Relaxed structures from a DFT study of interstitial Se inside the layer in free-standing monolayer InSe

They can include metastable forms and reference structures, such as a clean host or a free molecule. Learned potentials proposed many of the starting structures, and made any amorphous part.

A slab (In72Se73, charge +2), relaxed in r2SCAN+rVV10:
145
Lattice="24.0428 0 0 -12.0214 20.8217 0 0 0 21" pbc="T T F"
Se 0.277 2.473 7.179
Se 19.901 2.209 7.737
Se 9.862 19.596 7.723
Se 8.028 2.312 7.838
Se 12.023 2.305 7.834
Se 4.042 2.351 7.839
Se 2.055 5.795 7.837
Se 6.046 5.804 7.813
Se 10.03 5.784 7.837
Se 14.02 5.779 7.837
Se 18.006 5.773 7.805
Se -4.006 9.237 7.834
Se 16.028 9.249 7.849
Se -0.003 9.258 7.811
Se 4.013 9.267 7.838
Se 8.021 9.264 7.837
Se 12.024 9.255 7.839
Se -6.018 12.72 7.841
Se -2.016 12.711 7.844
Se 1.992 12.719 7.837
Se 6.005 12.73 7.835
Se 10.011 12.721 7.837
Se 14.021 12.726 7.849
Se -8.029 16.204 7.835
Se -4.025 16.19 7.844
Se -0.019 16.183 7.84
Se 3.982 16.176 7.837
Se 12 16.177 7.807
Se 5.948 19.628 7.816
Se -6.01 19.66 7.813
Se -2.015 19.657 7.837
Se 1.976 19.652 7.838
Se 16.026 2.303 7.866
Se 8.005 16.198 7.869
Se -1.991 5.803 7.981
Se -9.995 19.665 7.973
In 23.927 0.186 8.348
In 22.146 3.276 8.346
In 4.107 0.064 9.122
In 2.004 3.471 9.071
In 6.068 3.515 9.111
In 10.033 3.474 9.117
In 14.002 3.473 9.122
In 17.994 3.503 9.121
In 12.022 6.946 9.12
In 16.001 6.94 9.119
In 0.11 6.998 9.122
In 4.076 6.967 9.111
In 8.043 6.957 9.115
In 19.929 6.962 9.133
In -2.004 10.404 9.117
In 2.004 10.417 9.113
In 6.023 10.422 9.117
In 10.023 10.408 9.12
In 14.019 10.407 9.122
In 18.029 10.412 9.119
In -4.015 13.877 9.12
In -0.011 13.874 9.12
In 3.995 13.867 9.12
In 8.006 13.859 9.122
In 12.008 13.857 9.119
In 16.027 13.877 9.12
In -2.015 17.345 9.119
In 1.98 17.337 9.12
In 5.965 17.326 9.123
In 10.029 17.306 9.122
In 13.99 17.251 9.133
In -6.017 17.354 9.117
In -4.002 20.819 9.113
In -0.018 20.817 9.12
In 3.964 20.795 9.123
In 7.921 20.759 9.126
Se 22.863 1.613 10.507
In 4.106 0.064 11.882
In 2.008 3.473 11.921
In 6.067 3.515 11.895
In 10.032 3.474 11.905
In 14.001 3.473 11.907
In 17.994 3.503 11.909
In 12.021 6.946 11.908
In 16.001 6.94 11.912
In 0.109 6.997 11.881
In 4.075 6.966 11.895
In 8.042 6.956 11.903
In 19.928 6.962 11.896
In -6.013 10.412 11.91
In -2.003 10.403 11.904
In 2.004 10.415 11.904
In 6.022 10.42 11.905
In 10.023 10.407 11.908
In 14.019 10.407 11.909
In -4.015 13.877 11.906
In -0.011 13.873 11.906
In 3.994 13.866 11.906
In 8.006 13.858 11.908
In 12.008 13.857 11.913
In 16.028 13.878 11.91
In -2.016 17.345 11.905
In 1.979 17.336 11.909
In 5.965 17.325 11.908
In 10.029 17.306 11.911
In 13.99 17.251 11.896
In -6.018 17.354 11.904
In -4.004 20.819 11.904
In -0.02 20.817 11.906
In 3.963 20.795 11.908
In 7.919 20.758 11.904
In 23.926 0.186 12.667
In 22.145 3.275 12.668
Se -1.986 5.801 13.034
Se -9.994 19.67 13.043
Se 8.022 2.313 13.178
Se 12.019 2.305 13.191
Se 16.025 2.303 13.165
Se 4.038 2.352 13.162
Se 2.054 5.791 13.164
Se 6.041 5.801 13.197
Se 10.026 5.783 13.186
Se 14.018 5.778 13.192
Se 18.007 5.773 13.226
Se -4.003 9.237 13.193
Se 16.029 9.249 13.182
Se -0.002 9.251 13.203
Se 4.011 9.261 13.178
Se 8.018 9.261 13.186
Se 12.023 9.254 13.19
Se -6.017 12.72 13.188
Se -2.015 12.709 13.18
Se 1.991 12.714 13.186
Se 6.003 12.726 13.191
Se 10.011 12.72 13.193
Se 14.022 12.726 13.182
Se -8.027 16.206 13.192
Se -4.026 16.192 13.18
Se -0.021 16.182 13.186
Se 3.98 16.174 13.191
Se 8.005 16.197 13.162
Se 12.001 16.178 13.225
Se 5.947 19.627 13.216
Se -6.015 19.665 13.201
Se -2.019 19.658 13.186
Se 1.973 19.652 13.19
Se 19.904 2.21 13.29
Se 9.864 19.598 13.305
Se 0.284 2.478 13.821

A slab (In72Se73, charge +2), relaxed in r2SCAN+rVV10:
145
Lattice="24.0428 0 0 -12.0214 20.8217 0 0 0 21" pbc="T T F"
Se 0.279 2.476 7.178
Se 19.902 2.209 7.719
Se 9.863 19.596 7.709
Se 8.026 2.312 7.83
Se 12.022 2.304 7.823
Se 4.039 2.352 7.838
Se 2.056 5.792 7.837
Se 6.045 5.802 7.808
Se 10.029 5.783 7.827
Se 14.02 5.778 7.825
Se 18.007 5.771 7.79
Se -4.003 9.234 7.821
Se 16.03 9.248 7.835
Se -0.001 9.254 7.803
Se 4.013 9.264 7.831
Se 8.021 9.261 7.827
Se 12.025 9.254 7.826
Se -6.017 12.719 7.827
Se -2.015 12.708 7.833
Se 1.992 12.715 7.826
Se 6.005 12.727 7.823
Se 10.012 12.719 7.824
Se 14.022 12.725 7.835
Se -8.027 16.204 7.821
Se -4.025 16.19 7.832
Se -0.02 16.181 7.827
Se 3.981 16.174 7.824
Se 12 16.176 7.791
Se 1.975 19.65 7.825
Se 5.946 19.626 7.797
Se -6.011 19.662 7.804
Se -2.015 19.656 7.826
Se 16.027 2.302 7.853
Se 8.005 16.196 7.854
Se -1.986 5.798 7.978
Se -9.995 19.668 7.967
In 23.926 0.187 8.336
In 22.144 3.272 8.347
In 4.108 0.063 9.119
In 2.005 3.471 9.074
In 6.068 3.515 9.107
In 10.033 3.474 9.107
In 14.002 3.472 9.109
In 17.997 3.501 9.106
In 12.022 6.945 9.108
In 16.003 6.938 9.105
In 0.112 6.997 9.121
In 4.077 6.966 9.108
In 8.044 6.955 9.107
In 19.929 6.959 9.119
In -6.012 10.41 9.105
In -2.003 10.402 9.107
In 2.005 10.414 9.105
In 6.024 10.42 9.108
In 10.024 10.406 9.108
In 14.02 10.406 9.109
In -4.014 13.876 9.108
In -0.01 13.872 9.108
In 3.995 13.865 9.108
In 8.007 13.858 9.109
In 12.008 13.856 9.105
In 16.029 13.876 9.105
In 13.989 17.249 9.118
In -2.015 17.344 9.108
In 1.98 17.335 9.107
In 5.965 17.325 9.108
In 10.029 17.306 9.105
In -6.016 17.354 9.106
In -4.002 20.818 9.104
In -0.018 20.816 9.108
In 3.964 20.792 9.108
In 7.916 20.758 9.108
Se 22.853 1.614 10.5
In 4.11 0.063 11.878
In 2.005 3.471 11.924
In 6.068 3.515 11.891
In 10.033 3.474 11.895
In 14.002 3.472 11.894
In 17.996 3.502 11.894
In 12.022 6.945 11.896
In 16.003 6.939 11.898
In 0.112 6.998 11.879
In 4.077 6.966 11.891
In 8.044 6.955 11.896
In 19.93 6.96 11.882
In -6.012 10.41 11.896
In -2.003 10.402 11.894
In 2.005 10.415 11.896
In 6.024 10.42 11.896
In 10.024 10.406 11.896
In 14.02 10.406 11.895
In -4.014 13.875 11.893
In -0.01 13.873 11.894
In 3.996 13.865 11.894
In 8.007 13.858 11.894
In 12.009 13.856 11.898
In 16.029 13.876 11.896
In 13.991 17.249 11.881
In -2.014 17.344 11.894
In 1.98 17.335 11.895
In 5.966 17.326 11.893
In 10.029 17.306 11.895
In -6.016 17.354 11.893
In -4.001 20.818 11.895
In -0.018 20.816 11.894
In 3.965 20.793 11.893
In 7.919 20.759 11.887
In 23.93 0.187 12.664
In 22.146 3.273 12.658
Se -1.986 5.8 13.023
Se -9.992 19.667 13.033
Se 16.028 2.301 13.148
Se 8.006 16.197 13.147
Se 8.025 2.311 13.17
Se 12.022 2.304 13.18
Se 4.039 2.351 13.159
Se 2.056 5.792 13.162
Se 6.045 5.801 13.193
Se 10.029 5.783 13.176
Se 14.02 5.778 13.179
Se 18.009 5.771 13.212
Se -4.003 9.235 13.18
Se 16.03 9.248 13.168
Se -0.001 9.254 13.196
Se 4.013 9.263 13.17
Se 8.021 9.261 13.176
Se 12.025 9.254 13.178
Se -6.017 12.719 13.174
Se -2.015 12.708 13.168
Se 1.992 12.715 13.175
Se 6.005 12.727 13.18
Se 10.012 12.72 13.179
Se 14.022 12.726 13.168
Se -8.027 16.204 13.178
Se -4.025 16.19 13.168
Se -0.02 16.181 13.175
Se 3.982 16.174 13.177
Se 12.001 16.177 13.21
Se 5.949 19.627 13.202
Se -6.01 19.662 13.194
Se -2.015 19.656 13.175
Se 1.976 19.65 13.176
Se 19.903 2.208 13.278
Se 9.864 19.599 13.287
Se 0.282 2.477 13.822

A slab (In72Se73), relaxed in r2SCAN+rVV10:
145
Lattice="24.0428 0 0 -12.0214 20.8217 0 0 0 21" pbc="T T F"
Se 0.022 2.541 7.431
Se 9.828 19.531 7.426
Se -9.874 19.58 7.601
Se 8.014 2.316 7.829
Se 12.03 2.31 7.837
Se 16.049 2.304 7.827
Se -2 5.792 7.82
Se 6.016 5.782 7.822
Se 10.025 5.781 7.833
Se 14.036 5.775 7.835
Se 18.048 5.766 7.826
Se -4.006 9.249 7.837
Se 12.025 9.247 7.833
Se 16.034 9.244 7.837
Se 0.002 9.263 7.822
Se 4.008 9.252 7.829
Se 8.016 9.251 7.838
Se -6.014 12.723 7.83
Se -2.008 12.725 7.834
Se 2.003 12.721 7.835
Se 6.011 12.721 7.829
Se 10.02 12.718 7.822
Se 14.02 12.72 7.828
Se -4.01 16.193 7.825
Se -0.006 16.194 7.834
Se 3.996 16.182 7.822
Se -2.007 19.663 7.83
Se 2.005 19.662 7.838
Se 5.998 19.651 7.815
Se 3.989 2.316 7.875
Se 20.103 2.271 7.938
Se 2.005 5.775 7.885
Se -8.027 16.195 7.86
Se 8.02 16.195 7.884
Se 12.007 16.208 7.876
Se -6.019 19.672 7.86
In 24.002 0.021 8.13
In 8.024 0.008 9.11
In -1.877 3.447 9.103
In 1.908 3.415 9.092
In 6.02 3.481 9.11
In 10.025 3.467 9.107
In 14.047 3.458 9.107
In 18.05 3.457 9.113
In -3.995 6.926 9.108
In 4.022 6.943 9.113
In 8.018 6.935 9.107
In 12.032 6.932 9.108
In 16.048 6.924 9.107
In -0.02 6.957 9.109
In -6.006 10.407 9.108
In -2.001 10.408 9.107
In 2.003 10.407 9.108
In 6.008 10.411 9.108
In 10.023 10.408 9.107
In 14.029 10.403 9.107
In -4.011 13.881 9.107
In -0.001 13.879 9.108
In 4.007 13.878 9.108
In 8.017 13.865 9.112
In 12.014 13.866 9.11
In 16.024 13.865 9.11
In -6.003 17.344 9.111
In -2.008 17.35 9.107
In 2.004 17.345 9.107
In -10.032 17.386 9.104
In 5.983 17.355 9.109
In 10.015 17.463 9.092
In 8.088 20.716 9.101
In -8.052 20.813 9.104
In 0.002 20.816 9.108
In 4.022 20.813 9.108
Se 23.239 0.433 10.499
In 8.024 0.008 11.891
In 1.909 3.415 11.909
In -1.879 3.451 11.901
In 6.02 3.482 11.891
In 10.025 3.467 11.894
In 14.046 3.458 11.894
In 18.05 3.458 11.888
In -3.995 6.927 11.893
In 4.022 6.944 11.889
In 8.018 6.935 11.894
In 12.032 6.932 11.892
In 16.048 6.924 11.894
In -0.019 6.957 11.892
In -6.006 10.408 11.892
In -2.001 10.409 11.893
In 2.003 10.407 11.893
In 6.008 10.411 11.894
In 10.023 10.408 11.894
In 14.029 10.404 11.893
In -4.011 13.881 11.893
In -0.001 13.879 11.893
In 4.007 13.878 11.893
In 8.017 13.865 11.889
In 12.014 13.866 11.891
In 16.024 13.865 11.891
In -6.003 17.344 11.89
In -2.008 17.35 11.893
In 2.004 17.345 11.893
In -10.032 17.386 11.897
In 5.983 17.355 11.892
In 10.015 17.463 11.909
In 8.087 20.716 11.901
In -8.052 20.813 11.897
In 0.002 20.816 11.892
In 4.022 20.813 11.893
In 24.002 0.022 12.869
Se 3.989 2.316 13.126
Se 20.101 2.271 13.065
Se 2.005 5.775 13.117
Se -8.027 16.195 13.141
Se 8.02 16.196 13.117
Se 12.007 16.208 13.125
Se -6.019 19.672 13.141
Se 8.014 2.316 13.172
Se 12.03 2.31 13.164
Se 16.049 2.304 13.174
Se -2 5.795 13.183
Se 6.016 5.782 13.18
Se 10.025 5.781 13.167
Se 14.036 5.775 13.165
Se 18.048 5.767 13.175
Se -4.006 9.249 13.163
Se 12.025 9.247 13.167
Se 16.034 9.244 13.163
Se 0.002 9.264 13.179
Se 4.008 9.252 13.172
Se 8.016 9.251 13.163
Se -6.014 12.723 13.17
Se -2.008 12.725 13.166
Se 2.002 12.722 13.166
Se 6.011 12.722 13.173
Se 10.02 12.718 13.179
Se 14.02 12.72 13.172
Se -4.01 16.193 13.176
Se -0.006 16.194 13.167
Se 3.997 16.183 13.178
Se -2.007 19.663 13.171
Se 2.005 19.662 13.163
Se 5.997 19.651 13.186
Se -9.875 19.581 13.398
Se 0.022 2.541 13.571
Se 9.828 19.531 13.574

A slab (In72Se73, charge +1, net moment 1 μB), relaxed in r2SCAN+rVV10:
145
Lattice="24.0428 0 0 -12.0214 20.8217 0 0 0 21" pbc="T T F"
Se 0.056 2.548 7.377
Se 9.837 19.518 7.465
Se -9.9 19.587 7.651
Se 8.013 2.312 7.826
Se 12.026 2.305 7.831
Se 16.039 2.299 7.816
Se 6.025 5.782 7.816
Se 10.026 5.777 7.829
Se 14.033 5.771 7.831
Se 18.038 5.768 7.808
Se 8.019 9.248 7.833
Se 12.028 9.242 7.828
Se 16.037 9.243 7.835
Se -4 9.257 7.822
Se 0.004 9.28 7.801
Se 4.01 9.254 7.831
Se -6.013 12.723 7.828
Se -2.009 12.725 7.834
Se 2.003 12.725 7.831
Se 6.011 12.719 7.823
Se 10.021 12.71 7.817
Se 14.024 12.714 7.826
Se -4.013 16.194 7.823
Se -0.009 16.193 7.829
Se 3.993 16.178 7.817
Se 5.987 19.64 7.814
Se -2.011 19.661 7.827
Se 2.001 19.659 7.834
Se 3.992 2.321 7.875
Se 2.026 5.785 7.863
Se -8.027 16.194 7.853
Se 8.02 16.188 7.887
Se 12.012 16.186 7.854
Se -6.024 19.67 7.85
Se 20.072 2.249 7.992
Se -1.985 5.78 7.979
In 23.983 0.039 8.12
In -1.852 3.357 9.035
In 3.987 -0.001 9.107
In 8.02 0.005 9.109
In 1.932 3.437 9.087
In 6.032 3.486 9.111
In 10.023 3.466 9.106
In 14.031 3.456 9.104
In 17.996 3.481 9.113
In 4.046 6.948 9.111
In 8.027 6.935 9.106
In 12.028 6.931 9.106
In 16.031 6.928 9.104
In 0.064 7.011 9.116
In 19.986 6.967 9.112
In -6.008 10.413 9.105
In -1.997 10.415 9.106
In 2.01 10.417 9.105
In 6.017 10.41 9.106
In 10.025 10.399 9.106
In 14.026 10.399 9.106
In 8.019 13.846 9.11
In 12.016 13.848 9.107
In -4.012 13.885 9.107
In -0.001 13.882 9.106
In 4.01 13.874 9.105
In 16.023 13.864 9.108
In -6.005 17.345 9.11
In -2.01 17.349 9.106
In 1.999 17.341 9.105
In 5.975 17.336 9.108
In 10.029 17.407 9.091
In 14.007 17.353 9.104
In 8.061 20.667 9.1
In -0.005 20.813 9.107
In 4.006 20.81 9.107
Se 23.291 0.727 10.496
In 3.986 0 11.893
In 8.02 0.006 11.892
In 1.932 3.438 11.913
In 6.031 3.487 11.892
In 10.022 3.467 11.893
In 14.03 3.457 11.893
In 17.995 3.482 11.886
In 4.046 6.949 11.891
In 8.027 6.936 11.894
In 12.027 6.932 11.891
In 16.03 6.929 11.893
In 0.066 7.014 11.888
In 19.984 6.97 11.888
In -6.009 10.415 11.893
In -1.997 10.416 11.894
In 2.01 10.419 11.894
In 6.017 10.411 11.893
In 10.025 10.4 11.893
In 14.026 10.4 11.892
In 8.019 13.847 11.888
In 12.016 13.848 11.89
In -4.012 13.886 11.892
In -0.001 13.884 11.891
In 4.01 13.875 11.892
In 16.023 13.866 11.891
In -6.005 17.347 11.89
In -2.011 17.35 11.893
In 1.999 17.342 11.892
In 5.975 17.338 11.89
In 10.029 17.408 11.905
In 14.007 17.354 11.894
In 8.062 20.667 11.896
In -0.006 20.813 11.891
In 4.006 20.811 11.891
In -1.857 3.373 11.983
In 23.982 0.042 12.873
Se 20.069 2.249 13.01
Se -1.987 5.792 13.032
Se 3.991 2.322 13.127
Se 2.026 5.785 13.141
Se -8.028 16.196 13.147
Se 8.02 16.189 13.111
Se 12.011 16.187 13.143
Se 8.014 2.313 13.174
Se 12.026 2.306 13.166
Se 16.037 2.299 13.181
Se 6.026 5.783 13.185
Se 10.027 5.777 13.17
Se 14.032 5.771 13.166
Se 18.036 5.77 13.191
Se 8.019 9.249 13.166
Se 12.028 9.243 13.17
Se 16.037 9.244 13.162
Se -4.002 9.26 13.177
Se 0.005 9.284 13.2
Se 4.011 9.256 13.169
Se -6.014 12.725 13.171
Se -2.009 12.727 13.165
Se 2.003 12.727 13.167
Se 6.011 12.721 13.175
Se 10.021 12.711 13.181
Se 14.023 12.715 13.173
Se -4.013 16.195 13.177
Se -0.008 16.194 13.168
Se 3.993 16.18 13.18
Se 5.987 19.641 13.184
Se -6.024 19.672 13.15
Se -2.011 19.662 13.171
Se 2.001 19.659 13.163
Se -9.902 19.589 13.346
Se 9.838 19.519 13.531
Se 0.057 2.548 13.623

A slab (In72Se73, charge +2), relaxed in HSE06:
145
Lattice="24.2335 0 0 -12.1167 20.9868 0 0 0 21" pbc="T T F"
Se 0.284 2.496 7.19
Se 20.073 2.239 7.723
Se 9.955 19.766 7.736
Se 8.094 2.335 7.845
Se 12.122 2.328 7.839
Se 10.112 5.834 7.841
Se 14.135 5.828 7.839
Se 18.156 5.821 7.811
Se 6.095 5.852 7.826
Se -4.031 9.307 7.841
Se 0.003 9.325 7.825
Se 4.049 9.341 7.844
Se 8.088 9.34 7.841
Se 12.124 9.332 7.84
Se 16.16 9.326 7.847
Se -6.062 12.823 7.845
Se -2.028 12.812 7.848
Se 2.012 12.82 7.843
Se 6.057 12.833 7.838
Se 10.095 12.827 7.839
Se 14.137 12.831 7.848
Se -8.092 16.341 7.841
Se -4.055 16.323 7.848
Se -0.016 16.315 7.843
Se 4.02 16.31 7.84
Se 12.099 16.311 7.809
Se -6.058 19.825 7.824
Se -2.028 19.818 7.843
Se 1.997 19.812 7.84
Se 6.009 19.794 7.82
Se 16.159 2.325 7.865
Se 4.075 2.375 7.852
Se 2.074 5.84 7.854
Se 8.073 16.331 7.863
Se -1.996 5.835 7.969
Se -10.08 19.84 7.974
In -0.112 0.198 8.327
In -1.907 3.302 8.331
In 8.086 0.003 9.097
In 12.104 -0.001 9.1
In 4.136 0.069 9.111
In 2.032 3.505 9.069
In 6.12 3.545 9.1
In 10.117 3.507 9.099
In 14.119 3.504 9.1
In 18.144 3.529 9.097
In 0.105 7.044 9.111
In 4.111 7.027 9.1
In 8.112 7.016 9.098
In 12.121 7.005 9.099
In 16.132 7.001 9.096
In 20.105 7.007 9.11
In -6.058 10.494 9.098
In -2.015 10.488 9.1
In 2.026 10.5 9.097
In 6.075 10.507 9.099
In 10.107 10.493 9.099
In 14.135 10.493 9.099
In -8.077 13.992 9.098
In -4.042 13.989 9.101
In -0.008 13.986 9.1
In 4.031 13.982 9.1
In 8.074 13.975 9.1
In 12.109 13.97 9.096
In 10.108 17.443 9.099
In 14.101 17.404 9.109
In -6.061 17.496 9.1
In -2.028 17.486 9.1
In 2 17.479 9.099
In 6.021 17.47 9.1
In 7.993 20.946 9.103
In 4.002 20.965 9.101
Se 23.048 1.665 10.501
In 8.087 0.003 11.901
In 12.104 -0.001 11.899
In 4.138 0.07 11.884
In 2.035 3.505 11.928
In 6.122 3.546 11.897
In 10.117 3.507 11.899
In 14.119 3.504 11.898
In 18.143 3.528 11.9
In 0.105 7.044 11.884
In 4.112 7.028 11.897
In 8.112 7.016 11.899
In 12.121 7.005 11.899
In 16.132 7.001 11.901
In 20.104 7.008 11.887
In -6.058 10.494 11.9
In -2.016 10.488 11.898
In 2.026 10.5 11.9
In 6.075 10.507 11.899
In 10.107 10.494 11.899
In 14.135 10.493 11.899
In -8.077 13.992 11.901
In -4.042 13.989 11.898
In -0.008 13.986 11.898
In 4.031 13.981 11.898
In 8.074 13.975 11.898
In 12.109 13.97 11.902
In 10.108 17.442 11.9
In 14.1 17.401 11.886
In -6.061 17.496 11.898
In -2.028 17.486 11.899
In 2 17.478 11.899
In 6.02 17.47 11.897
In 7.992 20.944 11.893
In 4.002 20.965 11.898
In -0.115 0.195 12.685
In 22.324 3.301 12.676
Se -1.996 5.835 13.027
Se -10.08 19.839 13.018
Se 16.159 2.325 13.134
Se 4.076 2.374 13.145
Se 2.074 5.84 13.142
Se 8.072 16.33 13.135
Se 8.094 2.335 13.154
Se 12.122 2.328 13.16
Se 10.112 5.834 13.157
Se 14.135 5.829 13.159
Se 18.156 5.821 13.186
Se 6.096 5.852 13.172
Se -4.032 9.306 13.157
Se 0.003 9.325 13.172
Se 4.049 9.341 13.155
Se 8.088 9.34 13.157
Se 12.124 9.332 13.158
Se 16.16 9.326 13.151
Se -6.063 12.823 13.154
Se -2.028 12.812 13.151
Se 2.011 12.82 13.155
Se 6.057 12.833 13.16
Se 10.095 12.827 13.159
Se 14.136 12.831 13.151
Se -8.093 16.341 13.157
Se -4.055 16.323 13.151
Se -0.016 16.314 13.155
Se 4.02 16.31 13.158
Se 12.099 16.311 13.19
Se -6.059 19.825 13.173
Se -2.029 19.818 13.156
Se 1.997 19.811 13.158
Se 6.008 19.793 13.178
Se 20.071 2.237 13.276
Se 9.951 19.764 13.266
Se 0.284 2.497 13.81

A slab (In72Se73, charge +1, net moment 1 μB), relaxed in HSE06:
145
Lattice="24.2335 0 0 -12.1167 20.9868 0 0 0 21" pbc="T T F"
Se 0.068 2.566 7.378
Se 9.927 19.682 7.505
Se -10.004 19.764 7.7
Se 8.078 2.336 7.842
Se 12.122 2.328 7.849
Se 16.166 2.322 7.838
Se 6.073 5.836 7.833
Se 10.106 5.827 7.846
Se 18.18 5.821 7.823
Se -4.033 9.331 7.841
Se 4.042 9.334 7.848
Se 8.082 9.326 7.848
Se 12.123 9.32 7.846
Se 0.003 9.355 7.823
Se -6.061 12.827 7.847
Se 2.017 12.83 7.847
Se 6.056 12.824 7.841
Se 10.098 12.813 7.836
Se 14.136 12.816 7.841
Se -4.047 16.327 7.842
Se -0.009 16.325 7.848
Se 4.025 16.312 7.836
Se -2.027 19.822 7.845
Se 6.039 19.801 7.836
Se 4.026 2.349 7.884
Se 2.04 5.839 7.872
Se 14.144 5.821 7.851
Se 16.164 9.32 7.853
Se -2.025 12.829 7.852
Se -8.092 16.327 7.864
Se 8.078 16.317 7.89
Se 12.105 16.312 7.865
Se -6.073 19.831 7.863
Se 2.016 19.818 7.851
Se 20.22 2.273 7.99
Se -2.002 5.834 7.983
In 24.16 0.06 8.15
In -1.88 3.393 8.978
In 4.028 0.013 9.1
In 8.084 0.009 9.102
In 1.955 3.479 9.076
In 6.083 3.521 9.102
In 10.104 3.498 9.101
In 14.141 3.489 9.102
In 18.137 3.518 9.111
In 4.075 7.01 9.105
In 8.092 6.997 9.101
In 12.123 6.99 9.103
In 16.158 6.988 9.101
In 20.143 7.024 9.113
In 0.063 7.065 9.115
In -6.056 10.498 9.102
In -2.015 10.501 9.104
In 2.025 10.505 9.101
In 6.065 10.497 9.102
In 10.104 10.484 9.101
In 14.138 10.484 9.102
In -4.044 13.998 9.103
In -0.002 13.996 9.103
In 4.039 13.989 9.102
In 8.079 13.963 9.104
In 12.112 13.957 9.101
In 16.15 13.979 9.102
In -6.056 17.488 9.104
In -2.026 17.491 9.102
In 2.014 17.483 9.102
In 6.025 17.477 9.103
In 10.102 17.527 9.086
In 14.115 17.482 9.098
In 8.124 20.847 9.101
In -0.004 20.982 9.103
In 4.036 20.978 9.103
Se 23.451 0.853 10.495
In 4.03 0.01 11.898
In 8.082 0.008 11.901
In 1.955 3.479 11.921
In 6.083 3.521 11.898
In 10.103 3.498 11.903
In 14.14 3.489 11.905
In 18.136 3.518 11.897
In 4.074 7.009 11.9
In 8.092 6.997 11.903
In 12.123 6.991 11.903
In 16.157 6.988 11.907
In 20.143 7.026 11.899
In 0.065 7.066 11.897
In -6.057 10.499 11.905
In -2.015 10.501 11.906
In 2.026 10.506 11.905
In 6.066 10.497 11.902
In 10.104 10.485 11.903
In 14.137 10.485 11.903
In -4.045 13.999 11.902
In -0.002 13.997 11.903
In 4.04 13.989 11.902
In 8.08 13.965 11.898
In 12.112 13.958 11.899
In 16.15 13.981 11.901
In -6.058 17.49 11.899
In -2.027 17.491 11.902
In 2.014 17.484 11.904
In 6.028 17.476 11.9
In 10.102 17.527 11.911
In 14.117 17.482 11.9
In 8.123 20.846 11.903
In -0.004 20.982 11.902
In 4.036 20.977 11.903
In -1.886 3.409 12.049
In 24.16 0.059 12.84
Se 20.218 2.27 13.021
Se -2.001 5.846 13.04
Se 4.025 2.347 13.112
Se 2.042 5.834 13.135
Se -8.093 16.329 13.139
Se 8.081 16.318 13.114
Se 12.106 16.314 13.133
Se -6.074 19.831 13.142
Se 8.077 2.335 13.16
Se 12.12 2.328 13.156
Se 16.164 2.321 13.168
Se 6.073 5.834 13.169
Se 10.105 5.827 13.159
Se 14.143 5.821 13.157
Se 18.178 5.821 13.186
Se -4.034 9.335 13.169
Se 4.043 9.333 13.157
Se 8.083 9.326 13.156
Se 12.123 9.32 13.159
Se 16.162 9.321 13.153
Se 0.005 9.357 13.186
Se -6.063 12.83 13.158
Se -2.026 12.831 13.155
Se 2.019 12.831 13.158
Se 6.059 12.824 13.162
Se 10.099 12.814 13.166
Se 14.135 12.819 13.161
Se -4.049 16.329 13.161
Se -0.009 16.326 13.157
Se 4.026 16.312 13.168
Se -2.028 19.823 13.158
Se 2.016 19.818 13.156
Se 6.039 19.8 13.169
Se -10.004 19.764 13.296
Se 9.93 19.682 13.493
Se 0.072 2.562 13.622
